Relaxed structures from a DFT study of these cases:
- an O vacancy with 2 N in place of 2 O beside it near the interface of amorphous HfO2 on amorphous In2O3
- an O vacancy near the interface of amorphous HfO2 on amorphous In2O3

They can include metastable forms and reference structures, such as a clean host or a free molecule. Learned potentials proposed many of the starting structures, and made any amorphous part.

A periodic cell (Hf40In52N2O155, charge -2), relaxed in r2SCAN:
249
Lattice="11 0 0 0 11 0 0 0 26.2338" pbc="T T T"
O 5.903 9.469 0.149
O 9.532 7.122 0.201
Hf 7.702 8.158 0.173
Hf 5.628 5.478 0.336
O 0.034 4.591 0.399
In 1.87 5.708 0.498
O 3.958 6.475 0.524
O 1.043 0.823 0.583
In 9.84 0.243 0.654
O 7.73 0.872 0.736
O 2.72 3.684 0.994
O 2.823 9.639 1.095
In 5.724 0.314 1.367
In 0.755 2.926 1.444
In 4.405 8.303 1.513
O 3.773 1.264 1.59
O 6.507 7.17 1.607
O 8.666 9.311 1.627
O 9.859 2.022 1.929
In 10.731 8.268 1.863
O 1.523 7.174 2.043
In 7.877 2.926 2.087
O 5.625 4.522 2.087
In 2.108 0.113 2.445
O 6.122 1.909 2.683
In 4.213 3.018 2.719
O 0.977 4.687 2.956
O 8.222 4.822 2.954
O 5.438 9.86 2.954
O 0.214 10.094 3.002
O 1.321 1.91 3.295
In 7.419 9.183 3.261
O 4.308 7.29 3.435
In 6.383 5.938 3.481
In 10.108 5.279 3.638
O 10.046 7.399 3.709
In 2.35 6.356 3.762
In 10.223 1.49 3.959
O 8.212 2.155 4.193
O 3.514 4.439 4.176
O 7.095 7.602 4.471
O 2.672 10.506 4.465
In 6.373 1.007 4.68
O 4.386 1.955 4.683
In 1.599 3.535 4.68
In 4.222 8.947 4.818
O 7.871 10.475 4.826
O 10.441 3.433 4.912
In 0.775 9.534 4.993
O 2.236 7.99 5.221
O 6.409 4.97 5.445
In 8.902 7.529 5.541
O 1.351 5.531 5.609
O 10.65 0.407 5.653
In 8.271 3.61 5.734
O 9.237 5.518 5.759
In 4.782 3.663 5.873
In 3.225 0.767 6.131
O 5.096 10.564 6.073
O 1.853 2.434 6.412
O 6.687 2.367 6.383
O 10.35 8.813 6.452
In 8.943 10.464 6.632
O 4.587 7.828 6.654
In 10.825 4.912 6.975
In 2.651 6.692 6.962
In 6.005 6.273 7.206
O 7.624 7.8 7.174
O 4.144 5.126 7.275
In 0.288 1.524 7.471
O 4.2 2.23 7.515
O 9.719 3.138 7.592
O 1.85 10.782 7.56
In 5.678 9.286 7.856
In 6.021 1.369 8.071
O 7.359 10.7 8.052
O 1.499 4.832 8.216
O 10.088 0.039 8.364
O 1.523 7.536 8.476
In 0.373 9.254 8.531
In 2.995 3.53 8.604
O 7.263 5.058 8.61
O 9.944 5.829 8.791
O 4.653 10.841 9.018
In 8.235 7.128 9.102
O 5.984 7.6 9.097
O 1.444 2.055 9.312
In 2.647 0.266 9.543
In 9.066 3.919 9.495
O 9.546 8.773 9.625
In 0.879 5.951 9.833
O 6.449 2.186 9.916
In 8.55 10.718 9.95
O 4.096 4.182 10.172
In 6.084 4.319 10.196
O 1.319 9.931 10.389
O 9.255 1.745 10.508
O 6.623 9.963 10.838
In 5.376 0.661 11
In 0.269 2.247 11.044
O 10.573 4.203 11.004
O 7.944 7.263 11.225
O 3.665 7.526 11.223
In 5.748 7.984 11.169
O 7.9 4.196 11.31
O 3.415 1.147 11.359
O 1.922 4.982 11.427
O 0.487 7.192 11.433
O 5.832 5.855 11.71
In 9.719 8.237 11.762
In 2.014 8.602 11.842
In 3.8 5.486 11.955
O 8.956 10.221 12.056
In 8.048 2.365 12.262
O 6.501 1.069 12.658
O 0.911 1.412 12.817
In 0.351 5.331 12.806
In 7.709 5.773 12.789
In 2.938 2.388 13.081
O 4.525 3.711 13.113
O 5.827 8.642 13.233
O 9.597 6.629 13.347
O 0.151 9.074 13.27
In 7.177 10.191 13.294
In 10.257 10.96 13.548
O 3.085 9.056 13.562
N 9.332 1.841 13.831
N 1.492 3.908 14.039
O 7.208 3.666 14.05
O 4.036 6.098 14.177
O 3.632 1.048 14.577
O 6.776 6.128 14.619
O 0.885 6.495 14.581
Hf 0.157 2.57 14.746
Hf 4.506 8.113 14.746
Hf 5.404 4.401 14.78
O 8.826 9.366 14.793
In 2.214 10.463 14.765
Hf 10.511 7.911 14.965
O 6.957 0.428 15.179
O 0.51 0.505 15.263
Hf 7.981 2.34 15.46
Hf 2.412 5.492 15.453
O 9.763 3.819 15.569
O 1.098 8.854 15.739
O 3.561 3.861 15.889
O 6.102 8.464 15.923
Hf 4.928 0.714 16.142
O 3.81 9.796 16.064
O 5.902 2.699 16.166
O 9.295 6.644 16.256
O 3.293 7.205 16.292
O 9.178 1.046 16.522
Hf 7.17 6.938 16.46
Hf 8.153 10.271 16.573
O 0.889 2.469 16.672
O 5.687 5.454 16.712
Hf 9.44 4.826 17.242
O 10.143 9.805 17.176
O 1.714 5.101 17.324
Hf 2.294 8.589 17.335
O 8.054 3.361 17.352
O 6.201 10.754 17.449
Hf 0.082 0.724 17.47
O 3.692 1.246 17.609
Hf 2.575 3.159 17.635
O 7.964 8.489 17.741
O 1.631 10.473 17.876
Hf 6.259 4.066 17.955
O 0.668 7.539 18.114
O 7.675 5.699 18.222
O 4.415 3.519 18.524
O 10.608 4.505 18.783
Hf 9.995 8.65 18.827
O 8.353 10.593 18.826
O 1.509 1.693 18.997
O 10.074 1.618 19.064
Hf 6.547 9.742 19.107
O 3.221 9.063 19.166
Hf 1.216 5.867 19.332
O 5.877 7.866 19.323
Hf 2.953 0.197 19.357
O 2.134 3.938 19.606
O 3.163 6.285 19.554
O 9.066 7.23 19.903
O 4.969 10.774 19.916
Hf 0.245 2.974 20.125
O 6.164 4.502 20.052
Hf 7.168 6.436 20.188
O 10.485 9.961 20.242
Hf 8.921 0.671 20.442
Hf 4.111 3.722 20.498
Hf 4.047 7.697 20.468
O 7.197 1.853 20.61
O 0.509 7.48 20.606
O 3.693 1.763 20.763
O 7.165 10.273 21.07
O 0.306 4.961 21.168
O 1.951 10.783 21.193
O 8.447 5.167 21.281
O 9.582 2.547 21.356
Hf 5.626 0.822 21.548
O 5.499 6.68 21.469
Hf 0.867 9.14 21.714
Hf 7.462 3.533 21.839
Hf 9.911 6.567 21.817
O 1.1 2.516 21.983
O 3.199 4.745 21.969
O 7.812 7.624 21.982
O 2.8 8.098 21.995
O 5.376 2.904 22.149
O 9.317 0.166 22.386
O 10.027 8.563 22.613
O 4.254 10.978 22.727
Hf 2.463 1.095 22.821
Hf 8.047 9.591 22.863
Hf 1.32 4.476 23.006
O 6.471 4.82 23.185
O 0.683 6.506 23.175
Hf 10.224 1.832 23.3
Hf 6.484 6.84 23.349
O 6.785 0.351 23.525
O 8.197 2.788 23.517
Hf 4.451 4.418 23.601
O 6.153 8.864 23.585
O 0.802 0.638 23.796
O 3.001 2.844 23.812
O 1.179 9.078 23.784
O 9.249 6.304 23.861
O 4.557 6.466 23.907
O 10.749 3.71 23.996
Hf 2.642 7.343 23.958
O 2.506 5.256 24.501
Hf 5.041 10.323 24.528
Hf 10.49 7.905 24.65
O 8.588 9.018 24.767
O 3.126 0.44 24.874
O 3.543 8.934 24.855
O 9.378 1.167 25.045
Hf 7.443 1.8 25.126
In 9.413 4.835 25.378
O 6.908 6.555 25.377
O 4.987 3.908 25.488
O 5.482 1.156 25.588
O 1.316 7.425 25.575
Hf 1.809 10.058 25.578
In 3.546 2.256 25.878
O 7.831 3.639 26.192
O 10.875 9.492 26.207

A periodic cell (Hf40In52N2O155), relaxed in r2SCAN:
249
Lattice="11 0 0 0 11 0 0 0 26.2338" pbc="T T T"
O 7.786 3.7 0.01
O 10.885 9.498 0.005
O 9.536 7.149 0.25
Hf 7.724 8.151 0.188
Hf 5.694 5.42 0.327
O 5.848 9.464 0.271
O 0.002 4.587 0.427
In 1.864 5.677 0.471
O 3.984 6.391 0.505
In 9.827 0.24 0.646
O 1.046 0.823 0.602
O 7.714 0.911 0.76
O 2.711 3.675 1.008
O 2.8 9.646 1.13
In 5.707 0.335 1.408
In 0.75 2.912 1.442
In 4.326 8.249 1.366
O 3.755 1.265 1.611
O 6.566 7.147 1.63
O 8.681 9.363 1.634
O 9.883 2.002 1.931
In 10.752 8.278 1.863
O 1.534 7.155 2.039
In 7.89 2.861 2.066
O 5.606 4.562 2.122
In 2.108 0.12 2.469
O 6.084 1.981 2.681
In 4.192 3.041 2.715
O 0.966 4.674 2.959
O 0.233 10.082 3.059
O 8.185 4.665 3.221
O 5.609 10.129 3.215
O 1.322 1.91 3.32
In 7.487 9.178 3.278
O 4.314 7.404 3.366
In 6.323 5.995 3.478
In 10.133 5.302 3.648
O 9.979 7.4 3.679
In 2.368 6.366 3.752
In 10.249 1.44 3.964
O 8.217 1.966 4.115
O 3.493 4.479 4.174
O 7.084 7.614 4.487
O 2.695 10.506 4.497
In 6.33 0.9 4.618
O 4.34 1.97 4.671
In 1.576 3.542 4.689
In 4.266 8.984 4.827
O 10.392 3.406 4.913
O 7.924 10.387 4.908
In 0.814 9.538 5.039
O 2.265 7.975 5.217
In 8.155 3.68 5.374
O 6.336 5.03 5.427
O 1.282 5.54 5.582
In 8.892 7.525 5.56
O 10.701 0.401 5.682
O 9.217 5.509 5.765
In 4.769 3.666 5.855
In 3.232 0.793 6.148
O 5.109 10.613 6.117
O 6.686 2.397 6.259
O 1.856 2.458 6.426
O 10.368 8.793 6.444
O 4.602 7.868 6.651
In 8.991 10.468 6.656
In 10.782 4.839 6.972
In 2.621 6.673 6.95
O 4.128 5.147 7.246
In 5.985 6.289 7.228
O 7.635 7.801 7.194
In 0.32 1.512 7.51
O 4.222 2.272 7.498
O 1.87 10.79 7.565
O 9.836 3.078 7.704
In 5.707 9.304 7.896
In 6.057 1.399 7.981
O 7.384 10.733 8.021
O 1.509 4.857 8.174
O 10.117 0.011 8.385
O 1.528 7.54 8.466
In 2.987 3.54 8.601
O 7.251 5.063 8.608
In 0.38 9.239 8.567
O 9.94 5.804 8.782
O 4.66 10.883 8.962
In 8.239 7.096 9.107
O 5.964 7.58 9.083
O 1.482 2.048 9.334
In 9.069 3.887 9.5
In 2.671 0.256 9.562
O 9.546 8.754 9.621
O 6.48 2.183 9.839
In 0.873 5.94 9.815
In 8.554 10.702 9.961
O 4.102 4.175 10.155
In 6.087 4.301 10.195
O 1.343 9.919 10.39
O 9.276 1.709 10.527
O 6.625 9.929 10.682
In 5.426 0.645 10.941
O 10.58 4.186 11
In 0.282 2.242 11.057
O 7.945 7.237 11.213
O 3.673 7.523 11.224
In 5.76 7.97 11.165
O 3.471 1.124 11.347
O 7.904 4.165 11.293
O 1.929 4.981 11.396
O 0.485 7.189 11.406
O 5.838 5.839 11.699
In 9.711 8.215 11.768
In 2.015 8.581 11.86
In 3.804 5.479 11.956
O 8.932 10.188 12.065
In 8.071 2.352 12.28
O 6.543 1.018 12.603
O 0.941 1.389 12.803
In 0.367 5.318 12.795
In 7.712 5.744 12.788
In 2.967 2.366 13.079
O 4.539 3.705 13.1
O 5.83 8.664 13.201
O 9.603 6.602 13.33
O 0.153 9.056 13.255
In 7.197 10.183 13.37
In 10.267 10.941 13.548
O 3.087 9.052 13.569
N 9.355 1.825 13.836
O 7.222 3.655 14.032
N 1.51 3.896 14.018
O 4.046 6.095 14.168
O 3.651 1.04 14.58
O 6.782 6.122 14.61
O 0.902 6.489 14.557
Hf 0.174 2.564 14.747
Hf 4.516 8.114 14.742
Hf 5.413 4.398 14.778
O 8.848 9.37 14.805
In 2.227 10.461 14.781
Hf 10.524 7.892 14.958
O 6.969 0.435 15.184
O 0.519 0.5 15.259
Hf 7.999 2.347 15.471
Hf 2.425 5.493 15.451
O 9.774 3.812 15.567
O 1.093 8.846 15.742
O 3.571 3.862 15.885
O 6.134 8.476 15.887
O 3.825 9.792 16.068
Hf 4.937 0.714 16.155
O 5.919 2.705 16.165
O 9.304 6.64 16.246
O 3.301 7.21 16.281
O 9.186 1.051 16.534
Hf 7.184 6.942 16.454
Hf 8.167 10.273 16.596
O 0.901 2.469 16.671
O 5.7 5.46 16.707
Hf 9.452 4.825 17.242
O 10.151 9.818 17.207
O 1.722 5.105 17.323
Hf 2.298 8.588 17.338
O 8.065 3.368 17.356
Hf 0.089 0.729 17.48
O 6.213 10.751 17.456
O 3.701 1.252 17.616
Hf 2.583 3.162 17.638
O 7.971 8.487 17.749
O 1.646 10.477 17.866
Hf 6.267 4.075 17.956
O 0.674 7.54 18.124
O 7.685 5.706 18.224
O 4.421 3.53 18.526
O 10.615 4.505 18.79
Hf 10.006 8.652 18.847
O 8.354 10.59 18.851
O 1.509 1.692 19.002
O 10.075 1.616 19.081
Hf 6.548 9.746 19.124
O 3.218 9.06 19.175
Hf 1.22 5.867 19.335
O 5.877 7.871 19.335
Hf 2.952 0.198 19.357
O 2.135 3.935 19.613
O 3.17 6.273 19.571
O 9.069 7.234 19.925
O 4.968 10.786 19.915
Hf 0.244 2.975 20.131
O 6.173 4.506 20.058
Hf 7.173 6.44 20.189
O 10.492 9.964 20.266
Hf 8.922 0.673 20.46
Hf 4.112 3.736 20.497
Hf 4.046 7.697 20.475
O 7.201 1.858 20.636
O 0.511 7.485 20.615
O 3.7 1.77 20.773
O 7.15 10.281 21.102
O 0.304 4.963 21.179
O 1.961 10.784 21.208
O 8.442 5.181 21.308
O 9.581 2.553 21.379
Hf 5.614 0.838 21.539
O 5.502 6.68 21.477
Hf 0.871 9.142 21.725
Hf 9.916 6.573 21.828
Hf 7.463 3.543 21.857
O 1.097 2.51 21.997
O 3.197 4.744 21.982
O 7.812 7.639 22.008
O 2.808 8.106 22.013
O 5.376 2.919 22.161
O 9.316 0.17 22.409
O 10.034 8.565 22.637
Hf 2.462 1.095 22.826
O 4.27 10.981 22.751
Hf 8.055 9.592 22.886
Hf 1.324 4.477 23.005
O 6.471 4.826 23.221
O 0.696 6.512 23.183
Hf 10.23 1.832 23.309
Hf 6.468 6.848 23.349
O 6.8 0.366 23.577
O 8.208 2.832 23.559
Hf 4.45 4.416 23.606
O 6.17 8.872 23.655
O 0.806 0.637 23.821
O 3.003 2.839 23.824
O 1.189 9.079 23.807
O 9.271 6.306 23.895
O 4.544 6.468 23.903
O 10.768 3.702 24.017
Hf 2.641 7.342 23.967
O 2.501 5.251 24.517
Hf 5.035 10.335 24.544
Hf 10.495 7.9 24.666
O 8.608 9.039 24.8
O 3.127 0.437 24.885
O 3.55 8.92 24.92
O 9.365 1.187 25.065
Hf 7.423 1.793 25.116
In 9.411 4.789 25.35
O 6.905 6.581 25.384
O 4.993 3.875 25.496
O 5.473 1.141 25.621
O 1.312 7.415 25.596
Hf 1.8 10.074 25.579
In 3.539 2.251 25.883

A periodic cell (Hf40In52N2O155, charge +1, net moment 1 μB), relaxed in r2SCAN:
249
Lattice="11 0 0 0 11 0 0 0 26.2338" pbc="T T T"
O 10.892 9.517 0.006
O 9.538 7.167 0.244
Hf 7.73 8.179 0.18
O 5.863 9.493 0.249
Hf 5.669 5.454 0.322
O 0.006 4.61 0.437
In 1.86 5.705 0.472
O 3.969 6.43 0.515
In 9.839 0.263 0.639
O 1.059 0.842 0.604
O 7.726 0.933 0.754
O 2.713 3.698 1.012
O 2.806 9.658 1.137
In 5.72 0.359 1.391
In 0.758 2.932 1.443
In 4.354 8.285 1.374
O 3.763 1.281 1.6
O 6.552 7.206 1.643
O 8.688 9.381 1.63
O 9.899 2.021 1.929
In 10.741 8.306 1.866
In 7.904 2.872 2.046
O 5.601 4.596 2.115
O 1.504 7.168 2.051
In 2.117 0.139 2.468
O 6.088 2.009 2.672
In 4.193 3.061 2.699
O 0.957 4.696 2.988
O 0.223 10.122 3.066
O 8.179 4.68 3.216
O 5.614 10.135 3.188
O 1.33 1.927 3.329
In 7.491 9.17 3.269
O 4.305 7.41 3.372
In 6.297 6.026 3.479
In 10.121 5.341 3.643
In 2.361 6.372 3.749
O 9.956 7.441 3.695
In 10.261 1.447 3.964
O 8.232 1.968 4.091
O 3.488 4.486 4.167
O 7.064 7.633 4.508
O 2.689 10.51 4.505
In 6.335 0.902 4.585
O 4.33 1.967 4.655
In 1.579 3.546 4.7
In 4.261 8.987 4.822
O 10.392 3.421 4.942
O 7.929 10.392 4.897
In 0.801 9.543 5.031
O 2.243 7.978 5.214
In 8.138 3.703 5.321
O 6.317 5.048 5.428
O 1.3 5.526 5.636
In 8.865 7.544 5.59
O 10.721 0.433 5.709
In 4.767 3.664 5.828
O 9.205 5.528 5.751
In 3.242 0.797 6.143
O 5.125 10.606 6.093
O 6.692 2.407 6.217
O 1.871 2.489 6.468
O 10.351 8.818 6.454
O 4.583 7.857 6.647
In 9.004 10.517 6.637
In 10.763 4.799 6.945
In 2.616 6.693 6.946
O 4.074 5.129 7.226
In 5.944 6.27 7.244
O 7.585 7.839 7.223
O 4.248 2.269 7.481
In 0.341 1.522 7.563
O 1.876 10.779 7.57
O 9.851 3.063 7.75
In 5.761 9.296 7.846
In 6.087 1.409 7.94
O 7.427 10.761 8.023
O 1.417 4.831 8.299
O 10.13 0.002 8.413
In 2.969 3.541 8.527
O 1.487 7.53 8.455
O 7.194 5.076 8.621
In 0.388 9.255 8.553
O 9.829 5.816 8.704
O 4.707 10.863 8.914
In 8.176 7.118 9.137
O 5.892 7.583 9.09
O 1.557 2.017 9.354
In 2.704 0.192 9.548
In 9.074 3.876 9.536
O 9.627 8.68 9.688
O 6.506 2.205 9.802
In 0.652 6.045 9.754
In 8.645 10.722 9.966
O 4.043 4.26 10.1
In 6.058 4.293 10.204
O 1.401 9.824 10.398
O 9.448 1.844 10.586
O 6.721 9.873 10.662
In 5.538 0.575 10.854
O 10.658 4.452 10.987
In 0.52 2.539 11.126
O 7.903 7.23 11.23
In 5.685 7.899 11.153
O 3.575 0.883 11.34
O 7.904 4.19 11.315
O 3.553 7.314 11.261
O 0.586 7.006 11.568
O 5.765 5.795 11.711
In 9.694 8.192 11.832
O 2.142 3.836 11.896
In 2.03 8.55 11.929
In 3.712 5.308 11.991
O 9.001 10.224 12.022
In 8.143 2.384 12.284
O 6.607 1.046 12.538
O 0.988 1.471 12.881
In 3.153 2.217 12.909
In 7.577 5.763 12.851
In 0.08 5.447 12.995
O 4.644 3.631 13.137
O 5.812 8.696 13.118
O 0.157 9.033 13.298
In 7.212 10.198 13.31
O 9.428 6.682 13.394
In 10.328 10.978 13.474
O 3.149 9.024 13.594
N 9.359 1.831 13.873
N 1.308 4.117 14.046
O 7.267 3.79 14.143
O 3.894 6.064 14.111
O 3.673 1.06 14.574
O 6.468 6.279 14.594
Hf 0.173 2.535 14.736
Hf 4.613 8.05 14.703
O 8.8 9.437 14.691
Hf 5.346 4.399 14.836
O 0.695 6.543 14.833
In 2.294 10.477 14.787
O 6.935 0.457 15.157
Hf 10.495 8.129 15.2
O 0.519 0.471 15.26
Hf 7.99 2.348 15.5
Hf 2.361 5.597 15.503
O 9.797 3.786 15.606
O 1.243 8.909 15.744
O 6.234 8.591 15.826
O 3.495 3.905 15.871
O 3.883 9.809 16.098
Hf 4.944 0.693 16.179
O 5.901 2.715 16.182
O 9.174 6.648 16.246
O 3.382 7.218 16.297
O 9.169 0.974 16.543
Hf 7.133 6.957 16.495
Hf 8.095 10.22 16.528
O 0.912 2.443 16.654
O 5.696 5.442 16.757
O 10.086 9.523 16.952
Hf 9.435 4.841 17.249
O 8.075 3.353 17.376
O 1.722 5.115 17.366
Hf 2.357 8.597 17.375
Hf 0.092 0.747 17.455
O 6.266 10.829 17.5
O 3.673 1.242 17.612
Hf 2.582 3.183 17.653
O 7.86 8.477 17.77
O 1.549 10.439 17.945
Hf 6.279 4.054 17.994
O 0.687 7.559 18.098
O 7.674 5.695 18.253
O 4.418 3.52 18.53
O 10.608 4.525 18.787
Hf 9.977 8.685 18.839
O 8.494 10.489 18.817
O 1.511 1.722 18.984
O 10.083 1.631 19.054
Hf 6.592 9.753 19.133
O 3.244 9.103 19.191
Hf 1.217 5.893 19.344
Hf 2.953 0.221 19.375
O 5.867 7.903 19.359
O 3.161 6.329 19.548
O 2.141 3.958 19.63
O 9.076 7.263 19.903
O 4.989 10.8 19.916
Hf 0.246 2.995 20.128
O 6.162 4.513 20.076
Hf 7.172 6.455 20.198
O 10.52 9.982 20.257
Hf 8.95 0.674 20.446
Hf 4.11 3.739 20.507
Hf 4.052 7.719 20.492
O 7.218 1.863 20.606
O 0.514 7.5 20.614
O 3.696 1.776 20.777
O 7.205 10.302 21.068
O 0.302 4.979 21.181
O 1.962 10.804 21.214
O 8.447 5.196 21.295
O 9.591 2.557 21.361
Hf 5.631 0.849 21.537
O 5.505 6.69 21.486
Hf 0.877 9.158 21.725
Hf 7.471 3.551 21.841
Hf 9.921 6.589 21.829
O 1.101 2.529 21.995
O 3.209 4.768 21.982
O 7.82 7.651 21.994
O 2.809 8.122 22.023
O 5.388 2.92 22.155
O 9.338 0.184 22.393
O 10.039 8.582 22.633
O 4.277 10.994 22.742
Hf 2.471 1.112 22.829
Hf 8.069 9.608 22.881
Hf 1.329 4.495 23.007
O 6.481 4.833 23.214
O 0.69 6.527 23.19
Hf 10.242 1.848 23.302
Hf 6.489 6.855 23.355
O 6.809 0.376 23.546
O 8.218 2.837 23.538
Hf 4.46 4.434 23.606
O 6.182 8.884 23.638
O 0.816 0.657 23.826
O 3.01 2.86 23.822
O 1.192 9.097 23.809
O 9.258 6.327 23.888
O 4.564 6.48 23.923
O 10.773 3.72 24.017
Hf 2.652 7.36 23.975
O 2.507 5.272 24.516
Hf 5.046 10.35 24.532
Hf 10.503 7.919 24.665
O 8.616 9.061 24.794
O 3.138 0.452 24.881
O 3.56 8.939 24.918
O 9.372 1.194 25.052
Hf 7.437 1.814 25.104
In 9.42 4.814 25.35
O 6.909 6.598 25.396
O 4.992 3.899 25.502
O 5.487 1.163 25.601
O 1.319 7.438 25.597
Hf 1.81 10.09 25.58
In 3.542 2.268 25.878
O 7.808 3.701 26.227

A periodic cell (Hf40In52N2O155, charge +2), relaxed in r2SCAN:
249
Lattice="11 0 0 0 11 0 0 0 26.2338" pbc="T T T"
O 10.884 9.523 0.002
O 9.531 7.172 0.245
Hf 7.72 8.18 0.181
O 5.854 9.495 0.248
Hf 5.671 5.451 0.322
O 0.002 4.611 0.436
In 1.856 5.705 0.462
O 3.967 6.425 0.5
In 9.829 0.268 0.639
O 1.049 0.849 0.604
O 7.717 0.941 0.753
O 2.706 3.702 1.015
O 2.793 9.663 1.134
In 5.71 0.363 1.387
In 0.75 2.935 1.443
In 4.336 8.284 1.351
O 3.754 1.286 1.599
O 6.547 7.201 1.638
O 8.678 9.382 1.632
O 9.89 2.027 1.932
In 10.732 8.305 1.86
In 7.894 2.873 2.044
O 1.497 7.167 2.042
O 5.588 4.597 2.118
In 2.105 0.144 2.465
O 6.076 2.013 2.674
In 4.181 3.066 2.703
O 0.944 4.7 3.001
O 0.21 10.125 3.059
O 8.167 4.682 3.225
O 5.603 10.144 3.194
O 1.321 1.931 3.336
In 7.478 9.175 3.269
O 4.292 7.41 3.358
In 6.27 6.035 3.477
In 10.108 5.345 3.652
In 2.347 6.37 3.741
O 9.966 7.446 3.711
In 10.253 1.452 3.966
O 8.222 1.965 4.094
O 3.475 4.49 4.184
O 7.057 7.633 4.505
O 2.671 10.505 4.504
In 6.321 0.905 4.575
O 4.312 1.97 4.664
In 1.565 3.547 4.708
In 4.24 8.986 4.803
O 7.906 10.388 4.91
O 10.379 3.422 4.964
In 0.778 9.528 5.013
O 2.225 7.97 5.209
In 8.113 3.71 5.306
O 6.285 5.052 5.429
In 8.852 7.545 5.59
O 10.715 0.433 5.709
O 1.286 5.518 5.657
In 4.743 3.665 5.845
O 9.182 5.527 5.774
In 3.222 0.796 6.134
O 5.108 10.606 6.094
O 6.67 2.414 6.21
O 1.86 2.495 6.488
O 10.337 8.82 6.461
O 4.565 7.837 6.624
In 8.998 10.527 6.633
In 2.601 6.687 6.945
In 10.742 4.781 6.954
In 5.931 6.264 7.236
O 7.566 7.826 7.225
O 4.063 5.113 7.294
O 4.227 2.264 7.503
In 0.333 1.518 7.565
O 1.864 10.78 7.571
O 9.845 3.052 7.786
In 5.752 9.286 7.801
In 6.073 1.397 7.915
O 7.418 10.757 8.032
O 1.395 4.819 8.318
O 10.124 0.003 8.418
In 2.945 3.532 8.546
O 1.464 7.519 8.457
In 0.366 9.245 8.541
O 7.126 5.069 8.649
O 9.793 5.791 8.748
O 4.708 10.837 8.908
In 8.141 7.107 9.141
O 5.862 7.602 9.083
O 1.544 1.997 9.404
In 2.7 0.159 9.529
In 9.05 3.87 9.555
O 9.599 8.678 9.678
O 6.472 2.218 9.781
In 0.632 6.04 9.761
In 8.637 10.712 9.956
In 5.973 4.268 10.21
O 3.905 4.093 10.291
O 1.375 9.82 10.395
O 9.383 1.823 10.597
O 6.731 9.863 10.706
In 5.557 0.562 10.81
O 10.74 4.37 11.002
In 0.423 2.401 11.138
In 5.646 7.92 11.131
O 7.879 7.233 11.23
O 3.506 7.309 11.247
O 3.593 0.817 11.322
O 7.878 4.2 11.318
O 0.524 6.992 11.577
O 5.733 5.809 11.666
In 9.662 8.217 11.819
In 1.986 8.546 11.935
O 8.995 10.244 12.021
In 3.717 5.353 12.06
In 8.096 2.4 12.312
O 6.559 1.056 12.54
O 2.103 3.898 12.474
In 7.518 5.786 12.839
O 1.066 1.475 12.883
In 3.318 2.119 12.883
In 10.917 5.489 13.031
O 4.717 3.618 13.126
O 5.8 8.67 13.111
O 0.149 9.018 13.297
In 7.182 10.191 13.281
O 9.343 6.755 13.424
In 10.272 10.937 13.544
O 3.145 9.018 13.581
N 1.343 4.128 13.726
N 9.4 1.852 13.85
O 7.294 3.783 14.145
O 3.878 6.073 14.112
O 3.694 1.025 14.586
O 6.439 6.257 14.601
Hf 0.234 2.539 14.662
Hf 4.61 8.069 14.714
O 8.81 9.468 14.668
In 2.291 10.457 14.789
Hf 5.356 4.378 14.861
O 0.634 6.47 14.874
O 6.954 0.463 15.146
O 0.525 0.474 15.239
Hf 10.479 8.123 15.213
Hf 8.012 2.325 15.483
O 9.918 3.849 15.537
Hf 2.36 5.623 15.51
O 1.25 8.877 15.728
O 3.464 3.904 15.817
O 6.263 8.598 15.798
O 3.893 9.788 16.089
Hf 4.958 0.682 16.197
O 5.911 2.705 16.181
O 9.15 6.659 16.231
O 3.381 7.207 16.3
O 9.187 0.966 16.528
Hf 7.124 6.951 16.512
Hf 8.097 10.209 16.528
O 0.959 2.451 16.589
O 5.696 5.421 16.771
O 10.073 9.477 16.925
Hf 9.476 4.852 17.2
O 8.116 3.375 17.302
Hf 0.117 0.786 17.439
O 1.737 5.115 17.36
Hf 2.345 8.59 17.388
O 6.279 10.826 17.498
O 3.683 1.239 17.61
Hf 2.594 3.191 17.652
O 7.844 8.472 17.769
O 1.541 10.443 17.921
Hf 6.314 4.043 18.002
O 0.682 7.552 18.088
O 7.691 5.686 18.25
O 4.432 3.534 18.508
O 10.619 4.526 18.76
Hf 9.979 8.69 18.846
O 8.507 10.482 18.802
O 1.511 1.739 18.944
O 10.087 1.639 19.037
Hf 6.598 9.747 19.139
O 3.234 9.114 19.186
Hf 1.215 5.896 19.349
O 5.862 7.902 19.346
Hf 2.955 0.222 19.378
O 3.153 6.353 19.527
O 2.15 3.962 19.622
O 9.068 7.279 19.901
O 4.99 10.79 19.915
Hf 0.244 3.004 20.122
O 6.172 4.508 20.069
Hf 7.173 6.456 20.198
O 10.522 9.993 20.257
Hf 8.957 0.675 20.437
Hf 4.119 3.738 20.498
Hf 4.052 7.726 20.491
O 7.219 1.866 20.588
O 0.504 7.513 20.6
O 3.7 1.777 20.754
O 7.215 10.305 21.057
O 0.301 4.983 21.164
O 1.958 10.815 21.202
O 9.592 2.559 21.349
O 8.451 5.198 21.288
Hf 5.636 0.849 21.536
O 5.502 6.692 21.473
Hf 0.875 9.165 21.725
Hf 7.472 3.553 21.835
Hf 9.917 6.596 21.83
O 1.103 2.533 21.981
O 3.212 4.767 21.966
O 7.816 7.651 21.993
O 2.803 8.131 22.015
O 5.388 2.918 22.144
O 9.333 0.191 22.386
O 10.035 8.588 22.63
O 4.269 0.003 22.734
Hf 2.466 1.119 22.827
Hf 8.067 9.613 22.88
Hf 1.33 4.498 22.998
O 6.476 4.839 23.2
O 0.693 6.532 23.17
Hf 10.236 1.852 23.3
Hf 6.479 6.862 23.353
O 6.801 0.386 23.531
O 8.217 2.844 23.534
Hf 4.456 4.439 23.599
O 6.174 8.893 23.625
O 0.81 0.663 23.821
O 3.005 2.867 23.814
O 1.188 9.103 23.806
O 9.263 6.331 23.888
O 4.555 6.487 23.906
O 10.772 3.726 24.006
Hf 2.644 7.366 23.969
O 2.504 5.275 24.505
Hf 5.037 10.355 24.526
Hf 10.496 7.927 24.665
O 8.606 9.064 24.792
O 3.132 0.46 24.878
O 3.553 8.944 24.919
O 9.364 1.198 25.049
Hf 7.43 1.822 25.101
In 9.419 4.816 25.346
O 6.901 6.602 25.389
O 4.989 3.901 25.494
O 5.482 1.164 25.596
O 1.31 7.435 25.589
Hf 1.801 10.1 25.577
In 3.538 2.276 25.876
O 7.798 3.709 26.226
